Relaxed structures: amorphous SiO2/HfO2 with an oxide layer of 75% Pm and 25% Nb

Each slab has the added oxide between SiO2 below and HfO2 above. Learned potentials melted, quenched and relaxed it. DFT then relaxed only its middle, for up to 12 steps.

A slab (Hf24Nb2O110Pm6Si24), relaxed in r2SCAN:
166
Lattice="10.5 0 0 0 10.5 0 0 0 30" pbc="T T F"
O 0.84 8.941 5.441
O 9.098 7.178 5.683
O 3.725 9.862 5.704
O 5.346 7.885 5.76
O 8.989 4.465 5.946
O 6.382 10.398 5.895
O 1.665 0.791 6.008
O 8.192 1.866 6.101
O 4.191 5.452 6.136
Si 2.143 9.735 6.145
O 2.261 3.598 6.172
O 6.791 5.821 6.161
Si 9.937 8.491 6.22
Si 5.168 9.394 6.328
O 8.937 9.77 6.309
Si 8.383 5.905 6.43
Si 7.77 0.373 6.609
Si 5.375 6.476 6.559
Si 1.586 2.216 6.77
Si 9.028 3.075 6.797
O 0.037 2.566 6.976
Si 2.922 4.879 6.964
O 1.899 6.135 7.203
O 2.336 8.826 7.506
O 10.449 7.977 7.674
Si 1.474 7.513 7.983
O 5.347 9.317 7.956
O 8.534 5.994 8.055
O 7.542 0.557 8.204
O 2.355 1.893 8.156
O 5.153 6.781 8.156
O 8.458 3.424 8.295
O 3.437 4.273 8.395
Si 5.214 8.133 9.071
Si 2.932 2.97 9.21
Si 8.52 4.809 9.165
O 1.396 6.973 9.498
O 4.415 2.429 9.651
Si 7.228 10.276 9.654
O 6.594 8.722 9.818
O 3.87 8.073 9.931
O 7.217 4.88 10.134
O 9.92 5.063 10.053
O 3.628 0.094 10.497
O 6.215 0.743 10.486
O 1.966 3.083 10.464
O 8.631 10.262 10.501
Si 0.515 6.179 10.599
Si 4.713 1.272 10.691
Si 3.396 9.124 11.067
O 10.213 7.378 11.395
O 1.842 8.989 11.433
Si 6.74 5.252 11.643
O 1.546 5.565 11.691
O 5.871 6.633 11.653
Si 9.021 0.232 12.011
O 9.651 1.683 12.13
O 4.406 1.834 12.19
Pm 0.827 3.173 12.338
Si 0.59 8.412 12.258
O 4.36 8.816 12.314
O 5.672 4.148 12.36
O 7.982 5.164 12.633
O 10.149 9.664 12.723
Si 5.204 7.536 12.847
O 7.718 10.472 12.938
Si 4.52 3.193 13.027
O 3.106 3.889 13.414
O 4.183 6.647 13.734
O 1.162 7.763 13.664
O 6.424 8.166 13.721
Nb 1.997 5.884 13.767
O 0.513 4.935 13.931
Si 7.026 9.63 14.139
O 5.312 2.704 14.425
Pm 7.282 4.056 14.403
O 5.73 0.017 14.527
O 0.806 2.363 14.732
O 8.202 9.294 15.226
Si 5.049 1.24 15.326
Pm 10.471 9.598 15.278
O 8.519 2.54 15.431
O 3.47 1.291 15.508
O 2.547 5.633 15.504
O 6.908 5.787 15.633
Pm 4.718 6.384 16.114
Nb 10.161 2.564 16.171
Pm 2.755 3.322 16.216
O 5.849 1.335 16.703
O 0.387 4.229 16.701
Pm 7.981 7.375 16.727
O 10.347 8.037 16.706
O 0.218 0.806 16.785
O 4.688 4.245 17.035
O 5.805 8.118 16.961
O 9.743 2.633 18.42
O 1.838 2.856 18.427
O 9.467 6.198 18.405
O 4.295 6.473 18.497
Hf 5.924 0.986 18.628
O 6.995 2.874 18.601
O 1.547 6.242 18.604
O 6.824 6.208 18.628
O 1.672 9.624 18.569
O 7.053 9.69 18.621
Hf 0.283 7.949 18.732
O 9.686 9.761 18.665
Hf 0.304 4.573 18.753
Hf 0.372 0.868 18.874
Hf 5.568 4.407 18.856
Hf 5.548 8.124 18.977
O 4.511 10.036 19.049
O 4.54 2.34 19.234
Hf 8.301 2.739 20.117
Hf 2.893 2.893 20.147
Hf 8.202 6.183 20.122
Hf 2.964 6.299 20.067
Hf 2.882 9.602 20.148
O 4.091 4.587 20.242
Hf 8.318 9.726 20.167
O 9.402 4.468 20.258
O 9.375 7.902 20.264
O 9.499 1.028 20.401
O 1.866 1.006 20.481
O 6.918 1.01 20.54
O 1.566 4.49 20.533
O 4.085 7.981 20.458
O 6.868 4.482 20.614
O 1.568 7.983 20.563
O 6.867 7.989 20.594
O 8.02 2.753 22.248
O 8.024 6.239 22.247
O 8.018 9.741 22.247
O 2.772 2.742 22.256
O 2.774 6.248 22.255
O 2.77 9.744 22.255
O 0.246 2.746 22.442
O 5.494 2.746 22.442
O 0.249 6.247 22.447
O 5.497 6.245 22.44
O 0.244 9.746 22.442
O 5.493 9.746 22.443
Hf 1.363 0.996 22.738
Hf 6.61 0.996 22.73
Hf 1.366 4.495 22.738
Hf 6.617 4.495 22.733
Hf 1.365 7.997 22.74
Hf 6.612 7.996 22.73
Hf 4.031 2.744 23.838
Hf 9.278 2.745 23.831
Hf 4.034 6.244 23.836
Hf 9.278 6.243 23.834
Hf 4.028 9.744 23.839
Hf 9.277 9.744 23.831
O 2.737 0.994 24.21
O 7.987 0.997 24.196
O 2.743 4.497 24.208
O 7.99 4.497 24.209
O 2.74 7.997 24.211
O 7.988 7.992 24.2
O 5.18 0.995 24.262
O 10.427 0.995 24.26
O 5.184 4.494 24.261
O 10.431 4.493 24.262
O 5.182 7.994 24.259
O 10.429 7.997 24.263

A slab (Hf24Nb2O110Pm6Si24), relaxed in r2SCAN:
166
Lattice="10.5 0 0 0 10.5 0 0 0 30" pbc="T T F"
O 9.739 0.756 5.484
O 1.187 9.284 5.614
O 9.006 8.667 5.812
O 8.738 3.546 5.911
O 8.251 6.157 5.896
Si 10.173 9.781 6.071
O 3.973 8.956 6.213
O 6.047 0.08 6.329
O 2.245 6.961 6.271
Si 9.345 2.083 6.395
O 5.645 2.652 6.421
O 3.972 4.904 6.42
O 6.487 8.022 6.482
Si 2.411 8.58 6.486
Si 8.047 7.609 6.609
Si 8.325 4.835 6.833
O 3.032 2.526 6.939
Si 5.438 9.182 6.889
Si 6.451 1.424 7.133
O 0.265 2.458 7.061
Si 4.377 3.445 7.052
Si 2.793 5.747 7.199
O 8.058 1.578 7.255
Si 1.647 2.975 7.693
O 1.712 4.614 7.671
O 6.914 4.845 7.68
O 10.213 9.863 7.691
O 9.506 5.06 7.945
O 2.159 9.079 8.022
O 8.411 7.379 8.218
O 3.34 6.514 8.512
O 5.422 9.258 8.532
O 4.755 3.789 8.613
O 0.404 7.352 8.615
Si 0.667 8.96 8.635
O 5.941 1.275 8.666
Si 9.608 6.411 8.844
O 1.731 2.239 9.123
Si 6.05 4.673 9.061
O 5.443 5.92 9.874
Si 4.658 9.472 9.909
O 7.084 3.779 10.037
Si 3.935 6.542 10.004
O 3.435 0.096 10.059
O 9.551 2.361 10.193
O 0.87 9.53 10.151
Si 0.688 2.442 10.391
O 9.582 6.057 10.402
O 4.044 8.091 10.409
Pm 5.406 1.868 10.724
O 0.875 3.981 10.894
Si 2.033 10.388 10.942
Si 8.249 3.028 11.028
O 2.871 6.008 11.092
O 5.71 9.99 11.059
O 1.321 1.293 11.351
O 4.325 3.629 11.489
Si 10.246 5 11.453
O 7.234 7.874 11.639
O 7.394 1.976 11.841
O 8.979 4.159 11.98
Si 6.291 8.974 12.275
O 2.51 9.671 12.288
O 0.536 5.974 12.494
Si 2.218 5.962 12.584
O 4.888 8.51 12.985
Pm 8.946 8 13.096
Nb 4.469 3.721 13.327
O 7.253 9.733 13.343
O 2.712 4.696 13.385
O 2.514 7.327 13.407
Si 3.34 8.742 13.355
O 4.832 1.832 13.492
O 5.982 4.676 13.549
O 7.937 6.499 14.175
O 10.212 1.395 14.301
Pm 7.013 1.134 14.646
O 10.298 9.079 14.712
O 3.144 9.369 14.797
O 7.73 3.243 15.014
Nb 7.207 5.11 15.182
Si 10.277 0.13 15.274
O 3.999 3.582 15.339
Pm 3.302 1.174 15.43
O 1.674 2.974 15.911
O 5.371 0.588 16.106
Pm 9.904 3.056 16.053
O 1.208 0.156 16.151
O 8.897 0.431 16.174
Si 2.735 4.156 16.193
O 2.026 5.625 16.202
O 5.757 5.599 16.199
Pm 1.602 8.183 16.155
O 8.805 5.199 16.299
O 3.252 4.112 17.807
O 2.845 9.219 17.797
O 3.44 1.351 17.883
O 0.161 6.928 17.904
O 7.113 1.689 17.957
O 10.416 1.693 17.981
O 7.106 6.907 18.039
Hf 5.454 0.508 18.137
O 0.031 4.339 18.092
O 3.535 6.694 18.111
O 10.437 9.576 18.088
O 7.048 9.655 18.069
O 7.076 4.401 18.182
Hf 1.618 0.379 18.335
Hf 8.736 0.392 18.339
Hf 8.786 5.679 18.325
Hf 5.416 5.756 18.281
Hf 1.74 5.679 18.432
Hf 3.489 2.934 19.53
Hf 3.494 8.247 19.526
Hf 7.042 8.284 19.545
Hf 7.029 3.016 19.577
Hf 10.481 3.005 19.619
Hf 0.015 8.256 19.601
O 5.252 1.92 19.653
O 1.741 1.881 19.766
O 8.75 1.871 19.842
O 8.825 7.146 19.79
O 5.311 7.188 19.774
O 5.086 9.707 19.803
O 5.107 4.438 19.903
O 1.749 7.131 19.882
O 1.8 4.397 20.024
O 8.799 4.427 20.025
O 1.727 9.703 20.033
O 8.746 9.671 20.031
O 3.491 3.291 21.679
O 6.979 3.288 21.682
O 10.466 3.29 21.677
O 3.501 8.542 21.672
O 6.991 8.54 21.677
O 10.481 8.541 21.675
O 3.487 0.57 21.866
O 6.985 0.57 21.875
O 10.482 0.568 21.868
O 3.489 5.817 21.876
O 6.985 5.819 21.881
O 10.483 5.816 21.875
Hf 1.734 4.71 22.159
Hf 5.237 4.704 22.168
Hf 8.731 4.704 22.166
Hf 1.735 9.959 22.152
Hf 5.237 9.955 22.156
Hf 8.733 9.954 22.158
Hf 3.483 2.04 23.261
Hf 6.981 2.041 23.267
Hf 10.478 2.042 23.26
Hf 3.492 7.295 23.26
Hf 6.989 7.295 23.267
Hf 10.487 7.293 23.261
O 1.726 3.34 23.627
O 5.231 3.338 23.645
O 8.725 3.338 23.643
O 1.742 8.593 23.624
O 5.242 8.592 23.635
O 8.738 8.591 23.638
O 1.732 0.9 23.678
O 5.229 0.895 23.683
O 8.734 0.895 23.685
O 5.236 6.15 23.692
O 8.74 6.148 23.689
O 1.738 6.154 23.684

A slab (Hf24Nb2O110Pm6Si24), relaxed in r2SCAN:
166
Lattice="10.5 0 0 0 10.5 0 0 0 29" pbc="T T F"
O 8.508 2.124 5.185
O 2.84 7.321 5.235
O 8 7.351 5.196
O 0.157 7.94 5.153
O 0.565 1.267 5.34
O 2.162 9.77 5.349
O 5.884 2.443 5.425
O 5.411 6.386 5.4
O 3.276 1.653 5.556
O 7.429 4.682 5.553
O 9.048 9.944 5.551
Si 1.643 8.293 5.732
Si 9.534 1 5.818
Si 9.2 8.319 5.802
Si 7.337 3.072 5.859
Si 6.974 6.236 5.872
Si 1.981 0.748 5.965
Si 3.934 6.487 6.094
O 3.195 5.057 6.319
Si 4.66 1.943 6.374
O 4.979 0.571 7.19
O 1.437 8.235 7.329
O 9.583 1.3 7.421
O 9.196 7.953 7.405
O 7.467 2.858 7.467
O 4.41 3.12 7.464
O 7.012 6.582 7.473
O 4.149 7.168 7.536
O 1.915 0.639 7.61
Si 3.121 4.091 7.607
O 1.792 3.168 7.739
O 7.395 0.229 8.037
Si 8.22 1.629 8.225
Si 5.835 0.018 8.443
Si 8.152 7.243 8.433
Si 1.572 9.277 8.524
O 5.461 9 8.619
Si 1.863 1.843 8.702
Si 4.25 8.027 8.858
O 3.314 4.9 8.999
O 2.993 9.034 9.166
O 8.803 6.031 9.259
O 0.33 9.581 9.418
O 3.15 1.55 9.546
O 7.615 8.322 9.508
O 0.624 1.982 9.666
O 5.921 4.841 9.722
O 5.585 0.893 9.772
O 8.575 2.01 9.774
Si 4.483 5.366 10.066
O 4.327 7.052 10.135
Si 4.265 1.149 10.672
Si 9.92 1.839 10.732
Pm 7.815 4.866 10.926
Si 7.702 8.234 11.145
Si 0.057 9.392 11.114
O 9.278 8.511 11.432
O 10.149 0.441 11.486
O 4.326 2.437 11.626
O 4.045 5.007 11.585
O 1.372 8.725 11.64
O 3.806 10.436 11.59
O 7.279 6.818 11.736
O 6.758 9.441 11.72
O 9.869 3.062 11.8
Pm 3.413 8.262 12.403
Si 4.765 3.815 12.454
O 6.364 3.861 12.602
Si 6.497 9.859 13.297
O 5.812 0.826 13.479
Si 10.211 2.987 13.497
Pm 3.298 1.175 13.662
O 1.225 2.428 13.723
O 5.388 8.753 13.834
O 4.061 3.572 13.865
O 10.178 4.574 13.999
O 3.872 6.677 14.001
O 8.912 2.281 14.118
O 2.563 9.543 14.105
O 7.903 9.723 14.052
Pm 6.78 2.512 14.689
Nb 4.999 7.36 15.265
Pm 2.422 3.834 15.564
Si 9.917 4.8 15.637
O 10.287 9.108 15.748
O 3.812 1.904 15.751
O 5.819 5.788 15.919
Hf 1.749 9.173 15.861
O 8.358 5.086 15.987
Hf 8.298 9.47 15.978
O 0.321 6.087 16.119
O 6.861 8.054 16.069
O 7.064 0.763 16.166
O 0.146 3.49 16.277
O 3.687 8.202 16.363
O 1.883 0.42 16.619
O 3.263 5.662 16.702
Hf 7.28 6.293 17.253
Hf 3.67 1.342 17.667
Pm 0.149 1.569 17.822
O 2.287 2.973 17.794
O 8.734 7.875 17.75
O 1.733 8.177 17.839
O 8.75 10.454 17.771
O 5.389 2.571 17.924
O 8.536 2.564 17.992
Hf 0.045 6.838 17.982
Hf 6.993 1.171 18.146
Nb 3.402 6.773 18.095
O 5.115 10.422 18.142
O 5.293 7.281 18.201
O 9.33 5.436 18.529
O 6.866 4.968 18.794
O 1.601 5.825 18.842
O 2.545 0.434 19.078
O 3.894 5.231 19.315
Hf 8.66 3.86 19.447
Hf 5.355 3.834 19.501
Hf 2.067 3.992 19.509
Hf 5.492 8.928 19.488
Hf 8.798 9.207 19.456
Hf 1.657 9.344 19.606
O 10.473 10.434 19.597
O 7.094 10.344 19.689
O 0.152 3.062 19.77
O 10.492 7.878 19.917
O 3.527 8.154 19.909
O 7.015 2.643 20.042
O 3.63 2.731 20.032
O 7.152 7.87 20.015
O 1.834 3.865 21.636
O 5.332 3.872 21.633
O 8.833 3.866 21.631
O 1.835 9.114 21.635
O 5.333 9.121 21.631
O 8.83 9.117 21.632
O 1.832 1.337 21.827
O 5.332 1.344 21.825
O 8.833 1.34 21.827
O 1.832 6.586 21.829
O 5.332 6.594 21.832
O 8.833 6.589 21.822
Hf 0.084 2.454 22.117
Hf 3.582 2.457 22.117
Hf 7.083 2.458 22.114
Hf 0.083 7.703 22.114
Hf 3.581 7.706 22.119
Hf 7.083 7.708 22.115
Hf 1.832 5.117 23.22
Hf 5.332 5.12 23.22
Hf 8.832 5.12 23.214
Hf 1.832 10.367 23.219
Hf 5.332 10.371 23.215
Hf 8.831 10.368 23.217
O 0.082 1.015 23.646
O 3.581 1.017 23.643
O 7.081 1.018 23.64
O 0.082 3.824 23.588
O 3.583 3.825 23.591
O 7.083 3.826 23.588
O 0.079 6.266 23.643
O 3.58 6.266 23.647
O 7.085 6.268 23.642
O 0.081 9.073 23.585
O 3.583 9.075 23.592
O 7.082 9.076 23.59

A slab (Hf24Nb2O110Pm6Si24), relaxed in r2SCAN:
166
Lattice="10.5 0 0 0 10.5 0 0 0 30" pbc="T T F"
O 2.934 7.616 5.355
O 2.021 5.082 5.508
O 2.283 10.496 5.723
O 10.009 3.853 5.874
O 4.697 5.555 5.913
Si 3.159 6.142 6.039
O 1.854 2.555 6.128
O 7.084 4.106 6.129
Si 2.674 8.983 6.237
Si 1.091 3.98 6.307
O 6.705 0.15 6.487
Si 2.622 1.268 6.707
O 4.266 1.364 6.694
Si 8.585 3.684 6.72
O 9.384 10.019 6.683
Si 6.032 5.204 6.803
O 4.204 9.258 6.814
Si 5.177 0.056 7.093
O 8.49 2.088 7.064
O 6.965 6.523 7.056
O 1.292 8.655 7.068
Si 8.154 0.487 7.215
O 9.471 7.399 7.287
Si 10.236 8.835 7.479
O 2.877 6.383 7.626
O 1.141 4.42 7.873
O 8.774 4.814 7.9
Si 8.352 6.4 7.919
O 2.164 1.002 8.266
O 5.543 4.683 8.277
Si 2.068 5.465 8.689
O 5.476 10.496 8.656
O 8.065 0.122 8.793
O 10.206 9.215 9.06
O 3.234 4.396 9.155
O 8.012 6.937 9.385
O 5.091 8.016 9.529
Si 6.008 4.12 9.721
Si 2.293 0.675 9.835
Si 4.721 9.593 9.816
O 3.089 9.759 9.861
Si 9.045 10.067 9.958
O 7.403 3.296 10.073
O 1.767 6.25 10.097
O 1.44 3.417 10.494
Si 3.145 3.441 10.46
O 0.833 0.856 10.599
O 3.224 1.769 10.56
O 4.922 3.268 10.556
O 5.923 5.487 10.631
Si 5.377 7.029 10.787
O 8.709 0.868 10.922
Si 8.166 7.385 10.939
O 8.738 8.897 11.023
Si 8.221 2.38 11.237
O 5.227 9.958 11.309
Si 0.661 2.34 11.372
O 9.694 3.019 11.55
Si 2.548 6.134 11.569
O 3.973 6.968 11.594
O 6.664 7.594 11.57
O 8.969 6.269 11.699
O 3.15 4.561 11.807
O 7.341 2.5 12.588
Pm 5.564 4.021 12.733
O 1.365 2.2 12.848
O 1.649 6.69 12.777
Si 4.852 9.947 12.898
O 3.321 9.747 13.286
O 5.451 0.889 13.442
Pm 9.908 5.984 13.611
O 5.718 8.799 13.695
O 5.921 5.989 13.814
O 8.36 0.278 14.271
Nb 2.178 3.148 14.286
O 3.984 3.686 14.311
Si 6.458 7.463 14.28
O 8.074 7.586 14.304
O 1.12 4.586 14.518
Nb 6.94 1.321 14.552
Pm 2.282 8.332 14.662
O 6.717 3.363 14.951
O 0.221 7.341 15.279
O 9.114 4.645 15.44
Pm 9.256 9.106 15.621
O 1.87 2.185 15.785
O 5.846 7.467 15.834
O 0.975 9.93 15.812
O 6.137 0.385 15.964
Si 7.949 3.72 16.018
Pm 5.036 5.151 15.98
O 8.364 2.164 16.37
O 2.906 5.554 16.54
O 3.57 8.646 16.566
Pm 0.595 5.44 16.725
Hf 5.566 9.195 16.909
Hf 1.77 0.654 17.148
O 7.187 4.524 17.233
O 7.585 8.851 17.25
O 4.35 3.501 17.381
O 3.743 0.682 17.52
O 1.429 3.919 18.284
O 0.41 1.498 18.382
Hf 8.694 1.611 18.367
O 1.626 6.772 18.444
O 9.356 3.526 18.543
O 9.526 6.579 18.465
Hf 3.007 8.241 18.494
Hf 4.84 1.942 18.59
Hf 3.228 4.81 18.563
O 9.286 10.184 18.573
O 6.748 1.464 18.721
O 4.342 6.49 18.695
O 1.683 9.749 18.724
O 5.024 8.958 18.885
Hf 8.177 5.105 18.963
Hf 8.414 8.392 19.042
O 7.043 6.795 19.056
O 4.535 3.65 19.761
Hf 0.526 3.276 19.956
Hf 0.336 0.005 20.118
Hf 0.593 6.647 20.181
Hf 5.502 7.288 20.198
O 10.219 8.456 20.177
O 4.331 1.104 20.392
O 2.093 5.033 20.395
O 9.381 1.647 20.472
O 1.651 1.651 20.523
O 2.926 8.046 20.516
O 7.155 9.093 20.475
O 7.313 4.411 20.613
O 9.823 5.068 20.581
O 4.717 5.715 21.409
Hf 5.617 10.407 21.365
Hf 5.582 3.704 21.457
O 6.48 1.9 21.735
O 7.091 6.846 21.749
O 5.072 8.345 21.98
O 1.545 10.154 21.978
O 1.18 3.509 22.103
O 1.399 6.769 22.118
O 9.556 10.129 22.102
Hf 2.756 1.517 22.24
Hf 8.362 1.374 22.392
O 3.805 3.336 22.393
Hf 2.699 5.13 22.418
Hf 8.395 5.197 22.358
O 9.442 6.987 22.356
Hf 2.987 8.554 22.427
O 9.051 3.293 22.597
O 3.983 10.478 22.665
Hf 8.058 8.497 22.763
O 7.055 10.29 22.761
O 6.486 4.71 23.137
Hf 5.613 6.574 23.216
O 3.617 6.72 23.478
Hf 0.363 10.227 23.691
Hf 0.187 3.342 23.797
Hf 0.302 6.88 23.817
O 1.575 1.559 23.903
O 9.571 1.377 24.085
O 1.568 4.984 24.126
O 9.592 5.168 24.138
O 1.656 8.605 24.057
O 6.888 7.7 24.168
O 9.629 8.637 24.241

A slab (Hf24Nb2O110Pm6Si24), relaxed in r2SCAN:
166
Lattice="10.5 0 0 0 10.5 0 0 0 30" pbc="T T F"
O 0.076 7.246 5.486
O 2.615 6.814 5.662
O 7.717 6.801 6.016
O 3.907 4.44 6.067
O 1.752 9.341 6.128
O 5.443 2.107 6.153
O 6.523 4.466 6.204
Si 1.427 7.761 6.238
O 3.986 0.092 6.312
O 5.176 6.732 6.304
Si 9.23 7.217 6.415
Si 3.738 6.014 6.495
O 6.92 10.473 6.498
Si 5.208 3.607 6.63
O 9.103 8.836 6.601
Si 5.449 0.635 6.832
Si 6.545 5.991 6.771
Si 2.524 10.424 7.06
O 1.488 1.186 7.286
Si 8.323 10.082 7.269
O 9.348 0.839 7.471
O 10.342 3.313 7.5
O 9.539 5.99 7.46
O 1.266 7.563 7.855
Si 0.108 1.765 7.98
O 3.376 6.123 8.08
O 5.057 3.62 8.246
Si 10.142 4.735 8.28
O 6.45 5.825 8.422
O 5.37 0.556 8.452
O 2.964 9.984 8.579
O 7.96 9.428 8.695
O 1.083 5.178 8.891
Si 2.001 6.512 8.851
Si 5.653 4.68 9.309
Si 4.172 0.146 9.457
O 0.106 1.714 9.613
O 9.247 4.611 9.62
O 5.173 9.325 9.934
Si 6.83 9.157 9.964
O 2.024 7.195 10.308
O 7.265 7.609 10.412
O 3.749 1.197 10.524
O 6.504 3.857 10.476
O 4.645 5.291 10.464
O 9.889 7.626 10.883
Si 0.364 2.146 11.157
O 1.841 2.842 11.187
Si 9.7 4.761 11.162
O 7.165 9.953 11.368
Si 0.874 7.119 11.47
Si 8.43 7.272 11.481
Si 5.388 4.344 11.61
O 0.556 5.501 11.629
Si 3.215 2.159 11.706
O 9.766 3.24 11.722
O 8.522 5.652 11.924
O 4.372 3.184 12.067
O 0.376 0.934 12.23
O 1.186 7.955 12.771
Si 6.755 9.167 12.774
O 8.102 8.079 12.88
O 2.881 1.227 12.969
O 6.072 4.874 12.969
O 5.358 8.466 12.992
O 3.604 6.127 13.307
Si 1.371 1.044 13.567
O 7.053 10.183 14.014
Pm 3.115 8.467 14.128
Pm 8.172 4.504 14.276
O 0.959 2.351 14.4
O 1.344 10.2 14.404
Nb 4.755 5.443 14.474
Pm 9.973 8.918 14.676
O 8.338 2.406 15.001
O 4.247 3.802 15.006
O 4.425 10.327 14.971
Si 5.966 10.022 15.262
O 6.638 5.693 15.429
O 9.943 4.871 15.612
O 1.219 7.727 15.563
O 4.085 6.872 15.71
O 6.322 8.638 16.031
Hf 0.684 3.277 16.099
O 9.111 7.309 16.13
O 9.142 10.388 16.298
O 6.367 0.659 16.358
O 1.824 4.973 16.415
Nb 8.276 1.537 16.634
Pm 4.56 2.177 16.593
Hf 0.414 6.407 16.737
Hf 7.267 7.061 16.844
Si 3.952 7.371 17.229
O 3.451 8.902 17.24
O 2.215 2.688 17.265
O 6.825 2.882 17.315
O 9.825 2.451 17.375
O 5.371 7.228 18.025
O 4.558 4.035 18.168
O 3.104 6.441 18.239
Hf 2.583 4.438 18.354
O 7.615 5.766 18.407
O 7.845 8.32 18.443
O 3.955 0.725 18.474
O 0.566 0.264 18.596
O 7.817 0.439 18.561
O 0.587 5.333 18.604
O 0.686 8.131 18.57
Pm 5.763 9.549 18.643
Hf 2.343 9.783 18.787
Hf 6.581 4.074 18.91
Hf 9.451 9.558 18.966
O 8.32 3.118 19.687
Pm 0.305 2.139 19.873
O 2.455 3.083 19.93
O 3.43 8.572 19.88
Hf 0.492 6.669 20.141
Hf 3.954 1.761 20.246
O 5.763 2.726 20.18
Hf 4.299 6.849 20.177
Hf 7.692 6.972 20.16
Hf 7.453 1.475 20.274
O 6.001 8.039 20.408
O 9.419 8.156 20.416
O 5.944 5.484 20.514
O 5.755 0.292 20.622
O 2.392 0.404 20.587
O 9.294 0.402 20.613
O 2.411 5.811 20.601
O 9.356 5.633 20.681
O 0.614 1.52 22.301
O 4.105 1.52 22.3
O 7.611 1.515 22.298
O 0.618 6.767 22.282
O 4.101 6.768 22.283
O 7.611 6.762 22.28
O 0.613 4.238 22.494
O 4.113 4.239 22.494
O 7.612 4.233 22.484
O 0.616 9.492 22.484
O 4.111 9.492 22.484
O 7.613 9.488 22.477
Hf 2.363 0.111 22.781
Hf 5.863 0.105 22.776
Hf 9.364 0.105 22.777
Hf 5.863 5.35 22.768
Hf 9.363 5.349 22.767
Hf 2.362 5.355 22.772
Hf 0.613 2.768 23.888
Hf 4.112 2.769 23.887
Hf 7.613 2.766 23.884
Hf 0.615 8.015 23.868
Hf 4.111 8.017 23.869
Hf 7.613 8.014 23.863
O 2.361 6.723 24.247
O 5.861 6.721 24.234
O 9.364 6.718 24.235
O 2.362 1.473 24.263
O 5.863 1.47 24.254
O 9.362 1.468 24.256
O 2.363 3.917 24.307
O 5.866 3.915 24.306
O 9.359 3.913 24.305
O 2.363 9.165 24.3
O 5.865 9.161 24.295
O 9.361 9.158 24.293
